Relaxed structures from a DFT study of the reaction BH3(g) → BH2* + H* (dissociative adsorption; BH2 goes to the C atom and H to the Si atom) at an atom of a step's edge and the lower terrace's nearest (bare Si and bare C) on otherwise H-covered 4H-SiC(000-1) with bilayer steps

They can include metastable forms and reference structures, such as a clean host or a free molecule. Learned potentials proposed many of the starting structures, and made any amorphous part.

A slab (BC80H73Si80), relaxed in r2SCAN+rVV10 with the first 96 atoms held:
234
Lattice="12.2996 0 0 0 21.3035 0 0 0 22.5" pbc="T T F"
H 0 0 6
H 3.075 0 6
H 6.15 0 6
H 9.225 0 6
H 1.537 2.663 6
H 4.612 2.663 6
H 7.687 2.663 6
H 10.762 2.663 6
H 0 5.326 6
H 3.075 5.326 6
H 6.15 5.326 6
H 9.225 5.326 6
H 1.537 7.989 6
H 4.612 7.989 6
H 7.687 7.989 6
H 10.762 7.989 6
H 0 10.652 6
H 3.075 10.652 6
H 6.15 10.652 6
H 9.225 10.652 6
H 1.537 13.315 6
H 4.612 13.315 6
H 7.687 13.315 6
H 10.762 13.315 6
H 0 15.978 6
H 3.075 15.978 6
H 6.15 15.978 6
H 9.225 15.978 6
H 1.537 18.641 6
H 4.612 18.641 6
H 7.687 18.641 6
H 10.762 18.641 6
Si 0 0 7.49
Si 3.075 0 7.49
Si 6.15 0 7.49
Si 9.225 0 7.49
Si 1.537 2.663 7.49
Si 4.612 2.663 7.49
Si 7.687 2.663 7.49
Si 10.762 2.663 7.49
Si 0 5.326 7.49
Si 3.075 5.326 7.49
Si 6.15 5.326 7.49
Si 9.225 5.326 7.49
Si 1.537 7.989 7.49
Si 4.612 7.989 7.49
Si 7.687 7.989 7.49
Si 10.762 7.989 7.49
Si 0 10.652 7.49
Si 3.075 10.652 7.49
Si 6.15 10.652 7.49
Si 9.225 10.652 7.49
Si 1.537 13.315 7.49
Si 4.612 13.315 7.49
Si 7.687 13.315 7.49
Si 10.762 13.315 7.49
Si 0 15.978 7.49
Si 3.075 15.978 7.49
Si 6.15 15.978 7.49
Si 9.225 15.978 7.49
Si 1.537 18.641 7.49
Si 4.612 18.641 7.49
Si 7.687 18.641 7.49
Si 10.762 18.641 7.49
C 0 1.775 8.117
C 3.075 1.775 8.117
C 6.15 1.775 8.117
C 9.225 1.775 8.117
C 1.537 4.438 8.117
C 4.612 4.438 8.117
C 7.687 4.438 8.117
C 10.762 4.438 8.117
C 0 7.101 8.117
C 3.075 7.101 8.117
C 6.15 7.101 8.117
C 9.225 7.101 8.117
C 1.537 9.764 8.117
C 4.612 9.764 8.117
C 7.687 9.764 8.117
C 10.762 9.764 8.117
C 0 12.427 8.117
C 3.075 12.427 8.117
C 6.15 12.427 8.117
C 9.225 12.427 8.117
C 1.537 15.09 8.117
C 4.612 15.09 8.117
C 7.687 15.09 8.117
C 10.762 15.09 8.117
C 0 17.753 8.117
C 3.075 17.753 8.117
C 6.15 17.753 8.117
C 9.225 17.753 8.117
C 1.537 20.416 8.117
C 4.612 20.416 8.117
C 7.687 20.416 8.117
C 10.762 20.416 8.117
Si 0 1.779 10.002
Si 3.075 1.779 10.002
Si 6.15 1.778 10.002
Si 9.225 1.779 10.002
Si 1.537 4.442 9.998
Si 4.612 4.438 9.998
Si 7.688 4.438 9.997
Si 10.762 4.442 9.998
Si 0 7.105 10
Si 3.072 7.107 9.999
Si 6.15 7.105 9.997
Si 9.228 7.107 9.999
Si 1.537 9.763 9.999
Si 4.613 9.76 10.004
Si 7.686 9.76 10.004
Si 10.763 9.763 9.999
Si 0 12.423 9.999
Si 3.075 12.422 9.999
Si 6.15 12.421 10
Si 9.224 12.422 9.999
Si 1.538 15.089 10.008
Si 4.613 15.088 10.008
Si 7.687 15.088 10.008
Si 10.762 15.089 10.008
Si 0 17.747 10.014
Si 3.075 17.746 10.014
Si 6.15 17.746 10.014
Si 9.225 17.746 10.014
Si 1.537 20.422 9.986
Si 4.612 20.422 9.986
Si 7.687 20.422 9.986
Si 10.762 20.422 9.986
C 1.537 0.889 10.591
C 4.612 0.889 10.591
C 7.687 0.889 10.591
C 10.762 0.889 10.591
C 0 3.555 10.591
C 3.075 3.555 10.591
C 6.15 3.555 10.592
C 9.225 3.555 10.591
C 1.537 6.216 10.582
C 4.612 6.215 10.579
C 7.688 6.215 10.578
C 10.762 6.216 10.582
C 0 8.875 10.632
C 3.074 8.876 10.63
C 6.15 8.867 10.637
C 9.226 8.876 10.63
C 1.537 11.535 10.63
C 4.613 11.532 10.631
C 7.687 11.532 10.631
C 10.762 11.535 10.63
C 0 14.196 10.628
C 3.075 14.195 10.628
C 6.15 14.194 10.629
C 9.224 14.195 10.628
C 0 19.537 10.567
C 3.075 19.537 10.567
C 6.15 19.537 10.567
C 9.225 19.537 10.567
C 1.538 16.867 10.663
C 4.612 16.866 10.664
C 7.687 16.866 10.664
C 10.762 16.867 10.663
H 1.537 0.883 11.692
H 4.612 0.883 11.692
H 7.687 0.883 11.692
H 10.762 0.883 11.692
H 0 3.559 11.692
H 3.075 3.559 11.693
H 6.15 3.558 11.693
H 9.224 3.559 11.693
H 1.537 6.202 11.682
H 4.585 6.193 11.679
H 7.714 6.194 11.679
H 10.762 6.202 11.682
H 0 19.584 11.661
H 3.075 19.584 11.661
H 6.15 19.584 11.661
H 9.225 19.584 11.661
Si 6.15 8.826 12.539
Si 0 8.874 12.513
Si 3.067 8.872 12.511
Si 9.232 8.872 12.511
Si 1.537 11.522 12.52
Si 4.613 11.513 12.522
Si 7.686 11.513 12.522
Si 10.763 11.522 12.52
Si 0 14.177 12.516
Si 3.075 14.174 12.517
Si 6.15 14.172 12.517
Si 9.224 14.174 12.517
Si 1.538 16.845 12.564
Si 4.613 16.843 12.564
Si 7.687 16.843 12.564
Si 10.762 16.845 12.564
H 0 7.473 13.04
H 3.036 7.471 13.025
H 9.264 7.471 13.025
C 1.534 9.744 13.12
C 4.607 9.734 13.123
C 7.692 9.734 13.124
C 10.765 9.744 13.12
C 0 12.404 13.116
C 3.076 12.399 13.117
C 6.15 12.396 13.118
C 9.224 12.4 13.117
C 1.538 15.052 13.114
C 4.613 15.05 13.115
C 7.687 15.05 13.115
C 10.762 15.052 13.114
C 0 17.602 13.313
C 3.076 17.602 13.313
C 6.15 17.601 13.313
C 9.224 17.602 13.313
H 0 18.693 13.302
H 3.077 18.692 13.302
H 6.15 18.692 13.302
H 9.223 18.692 13.302
B 6.152 6.986 13.401
H 5.141 6.449 13.749
H 7.166 6.444 13.732
H 1.536 9.744 14.219
H 4.591 9.742 14.223
H 7.709 9.742 14.223
H 10.763 9.744 14.219
H 0 12.411 14.217
H 3.075 12.408 14.217
H 6.15 12.405 14.219
H 9.225 12.408 14.217
H 1.538 15.04 14.215
H 4.613 15.039 14.216
H 7.687 15.039 14.216
H 10.762 15.04 14.215
H 0 17.3 14.369
H 3.075 17.3 14.369
H 6.15 17.3 14.37
H 9.225 17.3 14.369

A slab (BC80H73Si80), relaxed in r2SCAN+rVV10 with the first 96 atoms held:
234
Lattice="12.2996 0 0 0 21.3035 0 0 0 22.5" pbc="T T F"
H 0 0 6
H 3.075 0 6
H 6.15 0 6
H 9.225 0 6
H 1.537 2.663 6
H 4.612 2.663 6
H 7.687 2.663 6
H 10.762 2.663 6
H 0 5.326 6
H 3.075 5.326 6
H 6.15 5.326 6
H 9.225 5.326 6
H 1.537 7.989 6
H 4.612 7.989 6
H 7.687 7.989 6
H 10.762 7.989 6
H 0 10.652 6
H 3.075 10.652 6
H 6.15 10.652 6
H 9.225 10.652 6
H 1.537 13.315 6
H 4.612 13.315 6
H 7.687 13.315 6
H 10.762 13.315 6
H 0 15.978 6
H 3.075 15.978 6
H 6.15 15.978 6
H 9.225 15.978 6
H 1.537 18.641 6
H 4.612 18.641 6
H 7.687 18.641 6
H 10.762 18.641 6
Si 0 0 7.49
Si 3.075 0 7.49
Si 6.15 0 7.49
Si 9.225 0 7.49
Si 1.537 2.663 7.49
Si 4.612 2.663 7.49
Si 7.687 2.663 7.49
Si 10.762 2.663 7.49
Si 0 5.326 7.49
Si 3.075 5.326 7.49
Si 6.15 5.326 7.49
Si 9.225 5.326 7.49
Si 1.537 7.989 7.49
Si 4.612 7.989 7.49
Si 7.687 7.989 7.49
Si 10.762 7.989 7.49
Si 0 10.652 7.49
Si 3.075 10.652 7.49
Si 6.15 10.652 7.49
Si 9.225 10.652 7.49
Si 1.537 13.315 7.49
Si 4.612 13.315 7.49
Si 7.687 13.315 7.49
Si 10.762 13.315 7.49
Si 0 15.978 7.49
Si 3.075 15.978 7.49
Si 6.15 15.978 7.49
Si 9.225 15.978 7.49
Si 1.537 18.641 7.49
Si 4.612 18.641 7.49
Si 7.687 18.641 7.49
Si 10.762 18.641 7.49
C 0 1.775 8.117
C 3.075 1.775 8.117
C 6.15 1.775 8.117
C 9.225 1.775 8.117
C 1.537 4.438 8.117
C 4.612 4.438 8.117
C 7.687 4.438 8.117
C 10.762 4.438 8.117
C 0 7.101 8.117
C 3.075 7.101 8.117
C 6.15 7.101 8.117
C 9.225 7.101 8.117
C 1.537 9.764 8.117
C 4.612 9.764 8.117
C 7.687 9.764 8.117
C 10.762 9.764 8.117
C 0 12.427 8.117
C 3.075 12.427 8.117
C 6.15 12.427 8.117
C 9.225 12.427 8.117
C 1.537 15.09 8.117
C 4.612 15.09 8.117
C 7.687 15.09 8.117
C 10.762 15.09 8.117
C 0 17.753 8.117
C 3.075 17.753 8.117
C 6.15 17.753 8.117
C 9.225 17.753 8.117
C 1.537 20.416 8.117
C 4.612 20.416 8.117
C 7.687 20.416 8.117
C 10.762 20.416 8.117
Si 0 1.778 10.002
Si 3.074 1.772 9.997
Si 6.151 1.772 9.997
Si 9.225 1.778 10.002
Si 1.536 4.439 9.998
Si 4.613 4.424 9.99
Si 7.689 4.439 9.998
Si 10.762 4.441 9.999
Si 0 7.104 10
Si 3.074 7.092 10.013
Si 6.151 7.091 10.012
Si 9.225 7.104 10
Si 1.538 9.76 9.999
Si 4.612 9.762 9.998
Si 7.686 9.76 9.999
Si 10.762 9.761 10
Si 0 12.423 9.999
Si 3.075 12.424 9.998
Si 6.15 12.424 9.998
Si 9.224 12.423 9.999
Si 1.537 15.09 10.008
Si 4.612 15.09 10.008
Si 7.687 15.09 10.008
Si 10.762 15.089 10.008
Si 0 17.747 10.013
Si 3.075 17.747 10.013
Si 6.15 17.747 10.013
Si 9.225 17.747 10.013
Si 1.537 20.421 9.986
Si 4.612 20.421 9.986
Si 7.688 20.421 9.986
Si 10.762 20.422 9.986
C 1.537 0.887 10.59
C 4.612 0.887 10.588
C 7.688 0.887 10.59
C 10.762 0.888 10.59
C 3.073 3.545 10.58
C 6.153 3.544 10.579
C 0 3.553 10.592
C 9.225 3.553 10.592
C 1.533 6.212 10.586
C 7.691 6.212 10.586
C 10.762 6.216 10.583
C 0.001 8.875 10.632
C 3.077 8.873 10.631
C 6.147 8.872 10.631
C 9.224 8.874 10.632
C 1.538 11.534 10.629
C 4.612 11.536 10.629
C 7.686 11.534 10.629
C 10.762 11.534 10.63
C 0 14.196 10.628
C 3.075 14.197 10.628
C 6.15 14.197 10.628
C 9.224 14.196 10.628
C 0 19.536 10.567
C 3.075 19.537 10.567
C 6.15 19.537 10.567
C 9.225 19.536 10.567
C 4.613 6.218 10.66
C 1.537 16.868 10.663
C 4.612 16.868 10.663
C 7.687 16.868 10.663
C 10.762 16.867 10.663
H 1.539 0.883 11.691
H 4.613 0.884 11.69
H 7.685 0.883 11.691
H 10.762 0.883 11.692
H 3.067 3.54 11.678
H 6.158 3.538 11.678
H 0.001 3.558 11.693
H 9.224 3.558 11.693
H 1.531 6.196 11.685
H 7.693 6.196 11.685
H 10.762 6.201 11.682
H 0 19.584 11.66
H 3.075 19.584 11.661
H 6.15 19.584 11.66
H 9.225 19.584 11.66
B 4.617 5.782 12.139
Si 0.001 8.875 12.513
Si 3.077 8.894 12.513
Si 6.146 8.894 12.512
Si 9.223 8.874 12.513
Si 1.536 11.527 12.52
Si 4.612 11.534 12.519
Si 7.688 11.527 12.52
Si 10.762 11.522 12.521
Si -0.001 14.18 12.516
Si 3.074 14.182 12.516
Si 6.151 14.182 12.516
Si 9.225 14.18 12.517
Si 1.537 16.849 12.564
Si 4.612 16.849 12.564
Si 7.688 16.849 12.564
Si 10.762 16.849 12.564
H 3.607 5.511 12.72
H 5.631 5.501 12.709
H 0.006 7.475 13.042
H 9.219 7.474 13.042
H 3.088 7.508 13.059
H 6.131 7.506 13.057
C 7.689 9.749 13.12
C 10.762 9.741 13.121
C 1.534 9.751 13.12
C 4.612 9.763 13.119
C 3.073 12.41 13.116
C 6.151 12.41 13.116
C 9.226 12.406 13.117
C 12.298 12.406 13.116
C 1.536 15.058 13.114
C 4.612 15.058 13.114
C 7.688 15.058 13.114
C 10.762 15.057 13.115
C -0.001 17.608 13.312
C 3.074 17.607 13.312
C 6.15 17.608 13.312
C 9.225 17.608 13.312
H -0.001 18.698 13.301
H 3.075 18.698 13.3
H 6.15 18.698 13.299
H 9.225 18.699 13.3
H 1.538 9.749 14.219
H 7.686 9.748 14.219
H 10.762 9.742 14.22
H 4.612 9.759 14.219
H -0.001 12.412 14.217
H 3.074 12.416 14.216
H 6.15 12.415 14.216
H 9.225 12.412 14.217
H 1.536 15.045 14.215
H 4.612 15.045 14.215
H 7.688 15.045 14.215
H 10.762 15.044 14.215
H 0 17.307 14.368
H 3.074 17.307 14.369
H 6.15 17.308 14.368
H 9.225 17.308 14.368

A slab (BC80H73Si80), relaxed in r2SCAN+rVV10 with the first 96 atoms held:
234
Lattice="12.2996 0 0 0 21.3035 0 0 0 22.5" pbc="T T F"
H 0 0 6
H 3.075 0 6
H 6.15 0 6
H 9.225 0 6
H 1.537 2.663 6
H 4.612 2.663 6
H 7.687 2.663 6
H 10.762 2.663 6
H 0 5.326 6
H 3.075 5.326 6
H 6.15 5.326 6
H 9.225 5.326 6
H 1.537 7.989 6
H 4.612 7.989 6
H 7.687 7.989 6
H 10.762 7.989 6
H 0 10.652 6
H 3.075 10.652 6
H 6.15 10.652 6
H 9.225 10.652 6
H 1.537 13.315 6
H 4.612 13.315 6
H 7.687 13.315 6
H 10.762 13.315 6
H 0 15.978 6
H 3.075 15.978 6
H 6.15 15.978 6
H 9.225 15.978 6
H 1.537 18.641 6
H 4.612 18.641 6
H 7.687 18.641 6
H 10.762 18.641 6
Si 0 0 7.49
Si 3.075 0 7.49
Si 6.15 0 7.49
Si 9.225 0 7.49
Si 1.537 2.663 7.49
Si 4.612 2.663 7.49
Si 7.687 2.663 7.49
Si 10.762 2.663 7.49
Si 0 5.326 7.49
Si 3.075 5.326 7.49
Si 6.15 5.326 7.49
Si 9.225 5.326 7.49
Si 1.537 7.989 7.49
Si 4.612 7.989 7.49
Si 7.687 7.989 7.49
Si 10.762 7.989 7.49
Si 0 10.652 7.49
Si 3.075 10.652 7.49
Si 6.15 10.652 7.49
Si 9.225 10.652 7.49
Si 1.537 13.315 7.49
Si 4.612 13.315 7.49
Si 7.687 13.315 7.49
Si 10.762 13.315 7.49
Si 0 15.978 7.49
Si 3.075 15.978 7.49
Si 6.15 15.978 7.49
Si 9.225 15.978 7.49
Si 1.537 18.641 7.49
Si 4.612 18.641 7.49
Si 7.687 18.641 7.49
Si 10.762 18.641 7.49
C 0 1.775 8.117
C 3.075 1.775 8.117
C 6.15 1.775 8.117
C 9.225 1.775 8.117
C 1.537 4.438 8.117
C 4.612 4.438 8.117
C 7.687 4.438 8.117
C 10.762 4.438 8.117
C 0 7.101 8.117
C 3.075 7.101 8.117
C 6.15 7.101 8.117
C 9.225 7.101 8.117
C 1.537 9.764 8.117
C 4.612 9.764 8.117
C 7.687 9.764 8.117
C 10.762 9.764 8.117
C 0 12.427 8.117
C 3.075 12.427 8.117
C 6.15 12.427 8.117
C 9.225 12.427 8.117
C 1.537 15.09 8.117
C 4.612 15.09 8.117
C 7.687 15.09 8.117
C 10.762 15.09 8.117
C 0 17.753 8.117
C 3.075 17.753 8.117
C 6.15 17.753 8.117
C 9.225 17.753 8.117
C 1.537 20.416 8.117
C 4.612 20.416 8.117
C 7.687 20.416 8.117
C 10.762 20.416 8.117
Si 0 1.779 10.002
Si 3.075 1.779 10.002
Si 6.151 1.778 10.002
Si 9.225 1.779 10.002
Si 1.538 4.442 9.998
Si 4.614 4.437 9.999
Si 7.69 4.44 9.995
Si 10.763 4.442 9.999
Si 0.001 7.105 10
Si 3.073 7.108 10.001
Si 6.156 7.105 9.998
Si 9.229 7.105 9.996
Si 1.536 9.763 9.999
Si 4.613 9.761 10.003
Si 7.685 9.759 10.004
Si 10.761 9.762 10
Si 3.074 12.423 9.999
Si 6.148 12.421 9.999
Si 9.223 12.421 10
Si 12.298 12.423 9.999
Si 1.536 15.089 10.008
Si 4.612 15.089 10.008
Si 7.686 15.088 10.008
Si 10.761 15.089 10.008
Si -0.001 17.747 10.014
Si 3.074 17.747 10.014
Si 6.149 17.746 10.014
Si 9.224 17.746 10.014
Si 1.537 20.422 9.986
Si 4.612 20.422 9.986
Si 7.687 20.422 9.986
Si 10.762 20.422 9.986
C 1.538 0.889 10.591
C 4.613 0.889 10.591
C 7.688 0.889 10.591
C 10.763 0.889 10.591
C 0.001 3.555 10.591
C 3.076 3.555 10.592
C 6.152 3.555 10.592
C 9.226 3.554 10.591
C 1.539 6.216 10.583
C 4.617 6.216 10.587
C 7.694 6.215 10.568
C 10.764 6.216 10.582
C -0.001 8.875 10.631
C 3.072 8.877 10.629
C 6.149 8.867 10.638
C 9.225 8.874 10.631
C 1.536 11.535 10.63
C 4.611 11.533 10.63
C 7.685 11.531 10.632
C 10.761 11.534 10.63
C 3.074 14.195 10.628
C 6.149 14.194 10.629
C 9.223 14.194 10.629
C 12.298 14.196 10.628
C 0 19.537 10.567
C 3.075 19.537 10.567
C 6.15 19.537 10.567
C 9.225 19.537 10.567
C 1.537 16.867 10.663
C 4.612 16.867 10.664
C 7.686 16.866 10.664
C 10.761 16.866 10.664
H 1.538 0.883 11.692
H 4.613 0.883 11.692
H 7.688 0.883 11.692
H 10.762 0.883 11.692
H 0.001 3.559 11.693
H 3.075 3.558 11.693
H 6.154 3.559 11.693
H 9.224 3.559 11.692
H 1.537 6.201 11.683
H 4.588 6.188 11.692
H 7.715 6.198 11.665
H 10.762 6.202 11.681
H 0 19.584 11.661
H 3.075 19.584 11.661
H 6.15 19.584 11.661
H 9.225 19.584 11.661
Si 6.134 8.827 12.54
Si 3.064 8.878 12.51
Si 9.226 8.866 12.512
Si 12.296 8.873 12.513
Si 1.533 11.523 12.52
Si 4.607 11.519 12.52
Si 7.68 11.51 12.523
Si 10.759 11.519 12.521
Si 3.072 14.177 12.516
Si 6.148 14.173 12.517
Si 9.221 14.172 12.517
Si 12.296 14.176 12.516
Si 1.535 16.846 12.564
Si 4.611 16.844 12.564
Si 7.685 16.843 12.564
Si 10.759 16.843 12.564
H 0 7.471 13.039
H 3.038 7.475 13.022
H 9.249 7.464 13.029
C 1.529 9.746 13.12
C 4.6 9.745 13.118
C 7.684 9.726 13.127
C 10.759 9.74 13.12
C 3.07 12.404 13.115
C 6.146 12.397 13.118
C 9.219 12.395 13.117
C 12.295 12.403 13.116
C 1.534 15.054 13.114
C 4.61 15.051 13.115
C 7.684 15.05 13.115
C 10.758 15.051 13.115
C 3.073 17.602 13.313
C 6.148 17.601 13.313
C 9.222 17.601 13.313
C 12.297 17.602 13.313
H 3.074 18.693 13.302
H 6.149 18.692 13.302
H 9.221 18.692 13.302
H 12.294 18.693 13.302
B 6.073 6.998 13.423
H 7.009 6.261 13.532
H 5.083 6.664 14.01
H 1.534 9.744 14.219
H 4.588 9.745 14.218
H 7.704 9.74 14.227
H 10.759 9.74 14.219
H 3.071 12.41 14.216
H 6.144 12.405 14.218
H 9.221 12.405 14.218
H 12.296 12.41 14.217
H 1.535 15.041 14.215
H 4.61 15.039 14.215
H 7.685 15.038 14.216
H 10.759 15.039 14.216
H 3.073 17.3 14.369
H 6.148 17.3 14.37
H 9.223 17.3 14.37
H 12.298 17.3 14.369
